Relaxed structures from a DFT study of these cases:
- Ti vacancy in Ti5Si3 (P63/mcm)
- interstitial Si in Ti5Si3 (P63/mcm)
- interstitial Ti in Ti5Si3 (P63/mcm)
- Si on Ti's site in Ti5Si3 (P63/mcm)
- Ti on Si's site in Ti5Si3 (P63/mcm)
- Si vacancy in Ti5Si3 (P63/mcm)

They can include metastable forms and reference structures, such as a clean host or a free molecule. Learned potentials proposed many of the starting structures, and made any amorphous part.

A periodic cell (Si72Ti121, net moment 1.7 μB), relaxed in r2SCAN:
193
Lattice="14.8872 0 0 -7.4436 12.8927 0 0 0 15.3462" pbc="T T T"
Ti 0 0 0
Ti 3.737 2.157 0
Ti 11.151 2.157 0
Ti 0 4.315 0
Ti 7.444 4.298 0
Ti 0 8.595 0
Ti 7.444 8.578 0
Ti -3.707 10.735 0
Ti 3.707 10.735 0
Si 2.869 0 1.265
Ti 5.578 0 1.293
Si 10.284 0 1.26
Ti 8.356 1.622 1.276
Si -1.435 2.485 1.265
Si 5.98 2.529 1.292
Si 9.707 3.914 1.292
Si 2.302 3.986 1.26
Ti -2.789 4.831 1.293
Ti 4.671 4.846 1.276
Si -0.8 6.443 1.292
Si 6.644 6.449 1.292
Ti 9.305 6.425 1.276
Ti 1.861 6.468 1.276
Ti -2.773 8.047 1.276
Ti 4.655 8.062 1.293
Si -5.142 8.906 1.26
Si 2.263 8.979 1.292
Si -1.464 10.364 1.292
Si 6.009 10.408 1.265
Ti 0.912 11.271 1.276
Ti 12.821 0 1.456
Ti 1.033 1.79 1.456
Ti -6.41 11.103 1.456
Ti 3.709 2.148 2.563
Ti 11.173 2.138 2.563
Ti 0.005 4.286 2.563
Ti 7.444 4.298 2.558
Ti 0 8.595 2.558
Ti 7.449 8.607 2.563
Ti -3.735 10.745 2.563
Ti 3.729 10.755 2.563
Si 4.532 0 3.841
Ti 9.298 0 3.834
Ti 6.513 1.615 3.842
Si 8.901 2.526 3.833
Si -2.266 3.925 3.841
Si 5.181 3.921 3.833
Ti 2.795 4.841 3.834
Ti 10.233 4.833 3.842
Ti -1.858 6.447 3.842
Si 0.805 6.448 3.833
Ti 5.586 6.445 3.842
Si 8.249 6.445 3.833
Ti -4.649 8.052 3.834
Ti 2.789 8.06 3.842
Si -2.262 8.971 3.833
Si 5.178 8.968 3.841
Si 1.457 10.366 3.833
Ti -0.931 11.278 3.842
Ti 1.87 0 3.857
Si 11.961 0 3.933
Ti -0.935 1.62 3.857
Si 1.463 2.534 3.933
Si -5.981 10.359 3.933
Ti 6.508 11.273 3.857
Ti 3.74 2.146 5.126
Ti 11.159 2.166 5.126
Ti -0.011 4.312 5.126
Ti 7.444 4.298 5.117
Ti 0 8.595 5.117
Ti 7.432 8.581 5.126
Ti -3.704 10.747 5.126
Ti 3.715 10.727 5.126
Si 2.925 0 6.406
Ti 5.59 0 6.396
Si 10.366 0 6.387
Ti 13.031 0 6.409
Ti 0.928 1.607 6.409
Ti 8.377 1.611 6.393
Si -1.463 2.533 6.406
Si 5.992 2.527 6.4
Si 2.261 3.916 6.387
Si 9.703 3.926 6.4
Ti -2.795 4.841 6.396
Ti 4.65 4.832 6.393
Ti 1.86 6.443 6.393
Si 6.636 6.44 6.4
Ti 9.303 6.449 6.393
Si -0.808 6.452 6.4
Ti -2.793 8.061 6.393
Ti 4.649 8.052 6.396
Si -5.183 8.977 6.387
Si 2.26 8.967 6.4
Si -1.452 10.366 6.4
Si 5.981 10.359 6.406
Ti -6.516 11.285 6.409
Ti 0.934 11.281 6.393
Ti 3.727 2.152 7.673
Ti 11.16 2.152 7.673
Ti 0 4.304 7.673
Ti 7.444 4.298 7.673
Ti 0 8.595 7.673
Ti 7.444 8.589 7.673
Ti -3.717 10.741 7.673
Ti 3.717 10.741 7.673
Ti 1.856 0 8.937
Si 11.962 0 8.941
Ti -0.928 1.607 8.937
Si 1.463 2.533 8.941
Si 8.896 2.527 8.946
Si 5.184 3.926 8.946
Si 8.251 6.44 8.946
Si 0.808 6.452 8.946
Si -2.26 8.967 8.946
Si -5.981 10.359 8.941
Si 1.452 10.366 8.946
Ti 6.516 11.285 8.937
Si 4.521 0 8.96
Ti 9.297 0 8.95
Ti 6.51 1.611 8.953
Si -2.261 3.916 8.96
Ti 2.795 4.841 8.95
Ti 10.237 4.832 8.953
Ti -1.86 6.443 8.953
Ti 5.584 6.449 8.953
Ti -4.649 8.052 8.95
Ti 2.793 8.061 8.953
Si 5.183 8.977 8.96
Ti -0.934 11.281 8.953
Ti 11.147 2.146 10.22
Ti 3.728 2.166 10.22
Ti 0.011 4.312 10.22
Ti 7.444 4.298 10.229
Ti 0 8.595 10.229
Ti 7.455 8.581 10.22
Ti -3.715 10.727 10.22
Ti 3.704 10.747 10.22
Si 2.926 0 11.413
Si -1.463 2.534 11.413
Si 5.981 10.359 11.413
Ti 5.59 0 11.512
Si 10.355 0 11.505
Ti 13.017 0 11.489
Ti 0.935 1.62 11.489
Ti 8.375 1.615 11.504
Si 5.986 2.526 11.513
Si 2.266 3.925 11.505
Si 9.706 3.921 11.513
Ti -2.795 4.841 11.512
Ti 4.655 4.833 11.504
Si -0.805 6.448 11.513
Ti 1.858 6.447 11.504
Si 6.638 6.445 11.513
Ti 9.302 6.445 11.504
Ti -2.789 8.06 11.504
Ti 4.649 8.052 11.512
Si -5.178 8.968 11.505
Si 2.262 8.971 11.513
Si -1.457 10.366 11.513
Ti -6.508 11.273 11.489
Ti 0.931 11.278 11.504
Ti 3.714 2.138 12.783
Ti 11.178 2.148 12.783
Ti -0.005 4.286 12.783
Ti 7.444 4.298 12.788
Ti 0 8.595 12.788
Ti 7.438 8.607 12.783
Ti 3.735 10.745 12.783
Ti -3.729 10.755 12.783
Ti 2.066 0 13.891
Ti -1.033 1.79 13.891
Ti 6.41 11.103 13.891
Si 4.603 0 14.086
Ti 9.309 0 14.053
Si 12.018 0 14.081
Ti 6.532 1.622 14.07
Si 1.435 2.485 14.081
Si 8.907 2.529 14.055
Si 5.18 3.914 14.055
Si -2.302 3.986 14.086
Ti 2.789 4.831 14.053
Ti 10.217 4.846 14.07
Si 0.8 6.443 14.055
Ti 5.582 6.425 14.07
Si 8.243 6.449 14.055
Ti -1.861 6.468 14.07
Ti 2.773 8.047 14.07
Ti -4.655 8.062 14.053
Si 5.142 8.906 14.086
Si -2.263 8.979 14.055
Si -6.009 10.408 14.081
Si 1.464 10.364 14.055
Ti -0.912 11.271 14.07

A periodic cell (Si72Ti121), relaxed in r2SCAN:
193
Lattice="14.8872 0 0 -7.4436 12.8927 0 0 0 15.3462" pbc="T T T"
Ti 3.725 2.147 0.002
Ti 11.16 2.143 0.003
Ti -0.003 4.299 0.002
Ti -3.724 10.736 0.003
Si 7.379 12.78 0.031
Ti 5.987 10.37 1.212
Si 2.964 0.005 1.291
Si 10.293 0.013 1.26
Ti 8.357 1.624 1.286
Si 5.981 2.527 1.281
Si -1.478 2.57 1.291
Si 2.271 3.934 1.268
Si 9.704 3.916 1.279
Ti 4.657 4.826 1.281
Ti 12.079 4.861 1.295
Si -0.802 6.444 1.281
Ti 1.851 6.445 1.281
Si 6.649 6.431 1.288
Ti 9.307 6.429 1.273
Ti 4.583 7.938 1.28
Ti -2.772 8.049 1.286
Si -5.135 8.921 1.26
Si 2.245 8.974 1.288
Si -1.46 10.362 1.279
Ti 0.914 11.275 1.273
Ti -1.83 12.891 1.295
Ti 12.885 0.067 1.43
Ti 0.967 1.676 1.37
Ti -6.384 11.192 1.43
Ti 11.148 2.148 2.575
Ti 3.723 2.156 2.57
Ti 0.006 4.302 2.57
Ti 7.443 4.292 2.562
Ti -0.005 8.592 2.562
Ti 7.487 8.59 2.563
Ti -3.713 10.728 2.575
Ti 3.695 10.779 2.563
Si 5.203 9.013 3.686
Si 4.537 0 3.83
Ti 9.284 0.004 3.842
Ti 6.51 1.617 3.842
Si 8.893 2.527 3.848
Si -2.268 3.929 3.83
Si 5.182 3.924 3.843
Ti 2.8 4.85 3.838
Ti 10.231 4.834 3.844
Ti -1.854 6.447 3.842
Si 0.808 6.45 3.843
Ti 5.58 6.448 3.848
Si 8.248 6.441 3.842
Ti -4.639 8.042 3.842
Ti 2.794 8.056 3.848
Si -2.258 8.965 3.848
Si 1.454 10.364 3.842
Ti -0.929 11.277 3.844
Ti 1.885 0.006 3.879
Si 11.954 0.021 3.927
Ti -0.938 1.635 3.879
Si 1.463 2.535 3.877
Si -5.959 10.363 3.927
Ti 6.545 11.337 3.898
Ti 3.73 2.146 5.125
Ti 11.156 2.175 5.133
Ti -0.007 4.304 5.125
Ti 7.441 4.299 5.122
Ti 0.003 8.594 5.122
Ti 7.418 8.591 5.122
Ti -3.694 10.749 5.133
Ti 3.731 10.72 5.122
Si 2.929 0.001 6.415
Ti 5.595 0 6.397
Si 10.366 0.002 6.382
Ti 13.027 0.01 6.416
Ti 0.928 1.607 6.399
Ti 8.374 1.612 6.4
Si -1.464 2.537 6.415
Si 5.986 2.528 6.399
Si 2.261 3.917 6.394
Si 9.699 3.929 6.404
Ti -2.797 4.845 6.397
Ti 4.648 4.836 6.396
Si -0.804 6.448 6.399
Ti 1.864 6.444 6.396
Si 6.633 6.446 6.397
Ti 9.301 6.451 6.392
Ti -2.791 8.058 6.4
Ti 4.66 8.072 6.364
Si -5.181 8.978 6.382
Si 2.266 8.967 6.397
Si -1.447 10.364 6.404
Si 5.99 10.375 6.414
Ti -6.505 11.287 6.416
Ti 0.937 11.281 6.392
Ti 3.724 2.152 7.677
Ti 11.156 2.153 7.678
Ti 0.002 4.302 7.677
Ti 7.437 4.299 7.675
Ti 0.004 8.59 7.675
Ti 7.445 8.593 7.667
Ti -3.713 10.738 7.678
Ti 3.719 10.744 7.667
Si 11.962 0.002 8.939
Si 1.458 2.526 8.948
Si 8.249 6.441 8.941
Si -5.98 10.36 8.939
Si 1.454 10.364 8.941
Ti 6.519 11.291 8.928
Si 4.526 0 8.953
Ti 9.295 0.001 8.952
Ti 6.509 1.614 8.954
Ti 13.954 1.612 8.952
Si 8.895 2.528 8.952
Si -2.263 3.92 8.953
Si 5.177 3.924 8.952
Ti 2.79 4.832 8.956
Ti 10.234 4.834 8.952
Ti -1.857 6.444 8.954
Si 0.809 6.446 8.952
Ti 5.579 6.45 8.951
Ti -4.647 8.05 8.952
Ti 2.796 8.057 8.951
Si -2.258 8.967 8.952
Si 5.184 8.98 8.962
Ti -0.931 11.28 8.952
Ti -5.581 12.89 8.952
Ti 11.155 2.147 10.222
Ti 3.722 2.152 10.228
Ti 0.003 4.3 10.228
Ti 7.437 4.299 10.227
Ti 0.005 8.59 10.227
Ti 7.461 8.577 10.218
Ti -3.718 10.734 10.222
Ti 3.697 10.75 10.218
Si 5.981 10.36 11.386
Si 10.358 0.002 11.526
Ti 13.018 -0.001 11.469
Ti 0.926 1.605 11.492
Ti 8.372 1.613 11.504
Si 5.983 2.525 11.509
Si 13.421 2.53 11.475
Si 2.26 3.914 11.519
Si 9.701 3.924 11.499
Ti 4.646 4.831 11.508
Ti 12.087 4.846 11.505
Si -0.805 6.444 11.509
Ti 1.861 6.44 11.508
Si 6.63 6.441 11.509
Ti 9.3 6.446 11.498
Ti -2.789 8.056 11.504
Ti 4.659 8.07 11.545
Si -5.178 8.972 11.526
Si 2.263 8.963 11.509
Si -1.453 10.363 11.499
Ti -6.51 11.273 11.469
Ti 0.932 11.277 11.498
Si -4.519 12.888 11.475
Ti -1.847 12.891 11.505
Ti 3.72 2.139 12.786
Ti 11.16 2.164 12.778
Ti -0.007 4.291 12.786
Ti 7.44 4.289 12.783
Ti -0.006 8.588 12.783
Ti 7.419 8.595 12.767
Ti -3.706 10.747 12.778
Ti 3.734 10.723 12.767
Ti 6.471 11.208 13.806
Ti 9.274 -0.001 14.048
Si 11.942 0.006 14.046
Ti 13.905 1.687 13.991
Si 8.248 6.434 14.04
Ti -4.638 8.031 14.048
Si -5.966 10.345 14.046
Si 1.448 10.36 14.04
Ti -5.491 12.886 13.991
Ti 6.516 1.613 14.067
Si 1.461 2.531 14.076
Si 8.9 2.525 14.067
Si 5.179 3.911 14.064
Si 12.606 3.943 14.085
Ti 2.797 4.844 14.061
Ti 10.227 4.832 14.059
Ti -1.861 6.45 14.067
Si 0.798 6.441 14.064
Ti 5.578 6.428 14.056
Ti 2.777 8.045 14.056
Si -2.263 8.97 14.067
Ti -0.929 11.273 14.059
Si -2.888 12.889 14.085
Si 5.177 8.967 14.215
Ti 7.442 4.294 15.342
Ti 7.482 8.549 15.331
Ti -0.003 8.592 15.342
Ti 3.663 10.754 15.331

A periodic cell (Si73Ti120), relaxed in r2SCAN:
193
Lattice="14.8872 0 0 -7.4436 12.8927 0 0 0 15.3462" pbc="T T T"
Si 0 0 0
Ti 3.726 2.151 0
Ti 11.161 2.151 0
Ti 0 4.303 0
Ti 7.444 4.298 0
Ti 0 8.595 0
Ti 7.444 8.59 0
Ti -3.717 10.741 0
Ti 3.717 10.741 0
Si 2.94 0 1.278
Ti 5.605 0 1.293
Si 10.324 0 1.264
Ti 8.366 1.617 1.281
Si -1.47 2.546 1.278
Si 5.984 2.528 1.282
Si 9.706 3.918 1.282
Si 2.282 3.952 1.264
Ti 4.661 4.838 1.281
Ti -2.802 4.854 1.293
Si -0.802 6.446 1.282
Si 6.641 6.446 1.282
Ti 9.303 6.437 1.281
Ti 1.86 6.456 1.281
Ti 4.641 8.039 1.293
Ti -2.782 8.054 1.281
Si -5.162 8.941 1.264
Si 2.262 8.975 1.282
Si 5.973 10.346 1.278
Si -1.46 10.364 1.282
Ti 0.923 11.275 1.281
Ti 12.914 0 1.384
Ti 0.986 1.709 1.384
Ti -6.457 11.184 1.384
Ti 11.159 2.144 2.566
Ti 3.721 2.156 2.566
Ti 0.007 4.3 2.566
Ti 7.444 4.298 2.559
Ti 0 8.595 2.559
Ti 7.45 8.592 2.566
Ti -3.723 10.737 2.566
Ti 3.716 10.748 2.566
Si 4.527 0 3.829
Ti 9.29 0 3.841
Ti 6.511 1.614 3.84
Si 8.898 2.526 3.84
Si -2.264 3.921 3.829
Si 5.182 3.924 3.84
Ti 2.799 4.847 3.841
Ti 10.234 4.831 3.84
Ti -1.857 6.445 3.84
Si 0.807 6.45 3.84
Ti 5.586 6.447 3.84
Si 8.251 6.443 3.84
Ti -4.645 8.045 3.841
Ti 2.79 8.061 3.84
Si -2.261 8.969 3.84
Si 5.18 8.972 3.829
Si 1.454 10.367 3.84
Ti -0.933 11.279 3.84
Ti 1.865 0 3.862
Si 11.961 0 3.884
Ti -0.933 1.616 3.862
Si 1.463 2.534 3.884
Si -5.98 10.358 3.884
Ti 6.511 11.277 3.862
Ti 3.731 2.148 5.122
Ti 11.162 2.157 5.122
Ti -0.006 4.305 5.122
Ti 7.444 4.298 5.119
Ti 0 8.595 5.119
Ti 7.438 8.588 5.122
Ti -3.713 10.745 5.122
Ti 3.718 10.735 5.122
Si 2.922 0 6.404
Ti 5.588 0 6.393
Si 10.362 0 6.393
Ti 13.027 0 6.4
Ti 0.93 1.611 6.4
Ti 8.375 1.612 6.394
Si -1.461 2.53 6.404
Si 5.989 2.527 6.397
Si 2.263 3.919 6.393
Si 9.705 3.923 6.397
Ti -2.794 4.839 6.393
Ti 4.652 4.833 6.394
Si -0.806 6.45 6.397
Ti 1.86 6.445 6.394
Si 6.637 6.443 6.397
Ti 9.303 6.447 6.394
Ti -2.792 8.059 6.394
Ti 4.65 8.054 6.393
Si -5.181 8.974 6.393
Si 2.261 8.97 6.397
Si -1.455 10.366 6.397
Si 5.983 10.362 6.404
Ti -6.513 11.282 6.4
Ti 0.932 11.281 6.394
Ti 3.726 2.151 7.673
Ti 11.162 2.151 7.673
Ti 0 4.302 7.673
Ti 7.444 4.298 7.673
Ti 0 8.595 7.673
Ti 7.444 8.591 7.673
Ti -3.718 10.742 7.673
Ti 3.718 10.742 7.673
Ti 1.86 0 8.947
Si 11.965 0 8.942
Ti -0.93 1.611 8.947
Si 1.461 2.53 8.942
Si 8.899 2.527 8.949
Si 5.182 3.923 8.949
Si 0.806 6.45 8.949
Si 8.25 6.443 8.949
Si -2.261 8.97 8.949
Si -5.983 10.362 8.942
Si 1.455 10.366 8.949
Ti 6.513 11.282 8.947
Si 4.525 0 8.953
Ti 9.3 0 8.953
Ti 6.512 1.612 8.952
Si -2.263 3.919 8.953
Ti 2.794 4.839 8.953
Ti 10.235 4.833 8.952
Ti -1.86 6.445 8.952
Ti 5.584 6.447 8.952
Ti -4.65 8.054 8.953
Ti 2.792 8.059 8.952
Si 5.181 8.974 8.953
Ti -0.932 11.281 8.952
Ti 11.156 2.148 10.224
Ti 3.725 2.157 10.224
Ti 0.006 4.305 10.224
Ti 7.444 4.298 10.228
Ti 0 8.595 10.228
Ti 7.449 8.588 10.224
Ti -3.718 10.735 10.224
Ti 3.713 10.745 10.224
Si 2.926 0 11.462
Ti 5.597 0 11.505
Si 10.36 0 11.517
Ti 13.022 0 11.484
Ti 0.933 1.616 11.484
Ti 8.377 1.614 11.506
Si -1.463 2.534 11.462
Si 5.989 2.526 11.506
Si 2.264 3.921 11.517
Si 9.705 3.924 11.506
Ti -2.799 4.847 11.505
Ti 4.653 4.831 11.506
Si -0.807 6.45 11.506
Ti 1.857 6.445 11.506
Si 6.636 6.443 11.506
Ti 9.301 6.447 11.506
Ti 4.645 8.045 11.505
Ti -2.79 8.061 11.506
Si -5.18 8.972 11.517
Si 2.261 8.969 11.506
Si -1.454 10.367 11.506
Si 5.98 10.358 11.462
Ti -6.511 11.277 11.484
Ti 0.933 11.279 11.506
Ti 3.728 2.144 12.781
Ti 11.166 2.156 12.781
Ti -0.007 4.3 12.781
Ti 7.444 4.298 12.788
Ti 0 8.595 12.788
Ti 7.437 8.592 12.781
Ti -3.716 10.748 12.781
Ti 3.723 10.737 12.781
Ti 1.973 0 13.962
Ti -0.986 1.709 13.962
Ti 6.457 11.184 13.962
Si 4.563 0 14.082
Ti 9.282 0 14.053
Si 11.947 0 14.068
Ti 6.521 1.617 14.065
Si 1.47 2.546 14.068
Si 8.903 2.528 14.064
Si 5.182 3.918 14.064
Si -2.282 3.952 14.082
Ti 10.226 4.838 14.065
Ti 2.802 4.854 14.053
Si 0.802 6.446 14.064
Ti 5.584 6.437 14.065
Si 8.246 6.446 14.064
Ti -1.86 6.456 14.065
Ti -4.641 8.039 14.053
Ti 2.782 8.054 14.065
Si 5.162 8.941 14.082
Si -2.262 8.975 14.064
Si -5.973 10.346 14.068
Si 1.46 10.364 14.064
Ti -0.923 11.275 14.065

A periodic cell (Si72Ti119), relaxed in r2SCAN:
191
Lattice="14.8872 0 0 -7.4436 12.8927 0 0 0 15.3462" pbc="T T T"
Ti 11.173 2.148 0.001
Ti 3.719 2.155 0.001
Ti 7.443 4.294 0
Ti -0.004 8.589 0.001
Ti -3.718 10.745 0
Ti 3.719 10.746 0
Ti 0 4.298 0.13
Si 2.92 0.002 1.283
Si 10.362 0.002 1.286
Ti 13.029 0.01 1.28
Ti 0.927 1.592 1.269
Ti 8.372 1.612 1.276
Si -1.453 2.547 1.324
Si 5.982 2.526 1.286
Si 2.243 3.915 1.324
Si 9.707 3.916 1.283
Ti 4.642 4.832 1.28
Ti 12.081 4.847 1.269
Si -0.79 6.431 1.324
Si 6.632 6.445 1.274
Ti 9.304 6.442 1.281
Ti 1.879 6.453 1.269
Ti -2.784 8.05 1.28
Ti 4.649 8.06 1.281
Si -5.176 8.967 1.274
Si 2.26 8.974 1.283
Si -1.457 10.364 1.286
Si 5.987 10.373 1.274
Ti -6.509 11.283 1.281
Ti 0.931 11.283 1.276
Ti -1.86 12.891 1.276
Ti 3.711 2.155 2.558
Ti 11.176 2.155 2.558
Ti 7.444 4.301 2.558
Ti 0 8.583 2.558
Ti 7.444 8.595 2.558
Ti -3.725 10.742 2.558
Ti 3.725 10.742 2.558
Ti 1.858 0.01 3.836
Si 4.525 0.002 3.829
Si 11.967 0.002 3.833
Ti 6.515 1.612 3.84
Ti 13.96 1.592 3.846
Si 1.453 2.547 3.791
Si 8.905 2.526 3.829
Si -2.243 3.915 3.791
Si 5.18 3.916 3.833
Ti 2.806 4.847 3.846
Ti 10.245 4.832 3.836
Si 0.79 6.431 3.791
Ti 5.583 6.442 3.834
Si 8.255 6.445 3.842
Ti -1.879 6.453 3.846
Ti -4.649 8.06 3.834
Ti 2.784 8.05 3.836
Si -2.26 8.974 3.833
Si 5.176 8.967 3.842
Si -5.987 10.373 3.842
Si 1.457 10.364 3.829
Ti -0.931 11.283 3.84
Ti 6.509 11.283 3.834
Ti 1.86 12.891 3.84
Ti 0 4.298 4.985
Ti 3.715 2.148 5.115
Ti 11.169 2.155 5.115
Ti 7.444 4.294 5.115
Ti 0.004 8.589 5.115
Ti 7.444 8.595 5.117
Ti -3.719 10.746 5.115
Ti 3.718 10.745 5.115
Si 2.916 0 6.397
Ti 5.583 -0.001 6.394
Si 10.362 0.003 6.393
Ti 13.031 0.005 6.392
Ti 0.937 1.617 6.384
Ti 8.373 1.612 6.394
Si -1.444 2.534 6.375
Si 5.982 2.526 6.393
Si 2.249 3.929 6.375
Si 9.707 3.921 6.397
Ti 4.646 4.836 6.392
Ti 12.098 4.826 6.384
Si -0.805 6.43 6.375
Ti 1.853 6.449 6.384
Si 6.639 6.444 6.394
Ti 9.307 6.447 6.395
Ti -2.789 8.052 6.392
Ti 4.652 8.056 6.395
Si -5.179 8.974 6.394
Si 2.264 8.972 6.397
Si -1.457 10.364 6.393
Si 5.983 10.367 6.394
Ti -6.515 11.283 6.395
Ti 0.931 11.282 6.394
Ti 3.714 2.155 7.669
Ti 11.174 2.152 7.669
Ti 0 4.298 7.658
Ti 7.444 4.296 7.673
Ti -0.001 8.586 7.669
Ti 7.444 8.595 7.674
Ti -3.721 10.745 7.673
Ti 3.721 10.745 7.673
Ti -0.932 1.616 8.944
Ti 2.788 4.832 8.944
Ti -1.857 6.445 8.944
Ti 1.859 0.002 8.953
Si 4.525 0.003 8.951
Si 11.972 0.001 8.95
Ti 6.513 1.614 8.951
Si 1.453 2.53 8.951
Si 8.906 2.526 8.951
Si -2.257 3.923 8.951
Si 5.178 3.921 8.95
Ti 10.238 4.835 8.953
Si 0.804 6.44 8.951
Ti 5.584 6.447 8.952
Si 8.249 6.446 8.951
Ti -4.653 8.059 8.952
Ti 2.79 8.056 8.953
Si -2.263 8.971 8.95
Si 5.179 8.972 8.951
Si -5.985 10.368 8.951
Si 1.456 10.363 8.951
Ti -0.933 11.28 8.951
Ti 6.513 11.28 8.952
Ti 1.863 12.891 8.951
Ti 3.717 2.152 10.231
Ti 11.17 2.152 10.231
Ti 0 4.298 10.231
Ti 7.444 4.296 10.231
Ti 0 8.59 10.231
Ti 7.444 8.595 10.231
Ti -3.721 10.745 10.231
Ti 3.721 10.745 10.231
Si 2.916 0.001 11.511
Si 10.362 0.003 11.511
Ti 13.028 0.002 11.508
Ti 0.932 1.616 11.518
Ti 8.374 1.614 11.511
Si -1.453 2.53 11.511
Si 5.981 2.526 11.511
Si 2.257 3.923 11.511
Si 9.709 3.921 11.511
Ti -2.788 4.832 11.518
Ti 4.65 4.835 11.508
Si -0.804 6.44 11.511
Ti 1.857 6.445 11.518
Si 6.638 6.446 11.51
Ti 9.303 6.447 11.509
Ti -2.79 8.056 11.508
Ti 4.653 8.059 11.509
Si -5.179 8.972 11.51
Si 2.263 8.971 11.511
Si -1.456 10.363 11.511
Si 5.985 10.368 11.51
Ti -6.513 11.28 11.509
Ti 0.933 11.28 11.511
Ti -1.863 12.891 11.511
Ti 3.713 2.152 12.792
Ti 11.173 2.155 12.792
Ti 0 4.298 12.804
Ti 7.444 4.296 12.789
Ti 0.001 8.586 12.792
Ti 7.444 8.595 12.788
Ti -3.721 10.745 12.789
Ti 3.721 10.745 12.789
Ti 1.857 0.005 14.07
Si 4.525 0.003 14.068
Ti 9.305 -0.001 14.068
Si 11.971 0 14.065
Ti 6.514 1.612 14.068
Ti 13.95 1.617 14.077
Si 1.444 2.534 14.087
Si 8.906 2.526 14.068
Si -2.249 3.929 14.087
Si 5.18 3.921 14.065
Ti 2.79 4.826 14.077
Ti 10.242 4.836 14.07
Ti -1.853 6.449 14.077
Si 0.805 6.43 14.087
Ti 5.58 6.447 14.067
Si 8.248 6.444 14.067
Ti -4.652 8.056 14.067
Ti 2.789 8.052 14.07
Si -2.264 8.972 14.065
Si 5.179 8.974 14.067
Si -5.983 10.367 14.067
Si 1.457 10.364 14.068
Ti -0.931 11.282 14.068
Ti 6.515 11.283 14.067
Ti 7.444 8.595 15.344
